Relaxed point defects in BaPdZn (P63/mmc)

Each is one defect in a periodic cell, named by the atoms that it adds and removes. Nearby atoms may have rearranged, and its site needn't be the most stable one. Unless it was free, the lattice is the bulk crystal's, which may come from another functional.

One interstitial H atom (Ba12HPd12Zn12), relaxed in r2SCAN with the lattice free:
37
Lattice="-6.719 -3.8792 0 6.719 -3.8792 0 0 0 18.3926" pbc="T T T"
Ba 0.033 -7.737 0.003
Ba -2.268 -3.858 0.003
Ba 2.242 -3.911 0.003
Zn -2.237 -6.462 2.249
Pd -0.018 -5.157 2.237
Pd 4.501 -5.157 2.237
Zn 0.002 -2.582 2.249
Pd 2.242 -1.312 2.237
Zn 2.242 -6.462 2.469
Ba -2.195 -3.9 4.582
Ba 6.679 -3.9 4.582
Ba 2.242 -3.826 4.582
H 2.242 -6.462 4.834
Pd 2.242 -6.462 6.653
Zn -4.477 -5.154 6.926
Zn 0.015 -5.176 6.926
Zn 4.469 -5.176 6.926
Pd -2.237 -6.462 6.959
Pd 0.002 -2.582 6.959
Ba 0.004 -7.754 9.234
Ba -2.239 -3.875 9.234
Ba 2.242 -3.877 9.234
Zn -2.237 -6.462 11.514
Zn 2.242 -6.462 11.524
Pd -4.477 -5.169 11.517
Pd 0.002 -5.168 11.517
Pd 4.482 -5.168 11.517
Zn 0.002 -2.582 11.514
Ba 0.002 -7.755 13.81
Ba -2.237 -3.875 13.81
Ba 2.242 -3.875 13.81
Pd -2.237 -6.462 16.116
Pd 2.242 -6.462 16.083
Zn -0.004 -5.165 16.104
Zn 4.488 -5.165 16.104
Pd 0.002 -2.582 16.116
Zn 2.242 -1.297 16.104
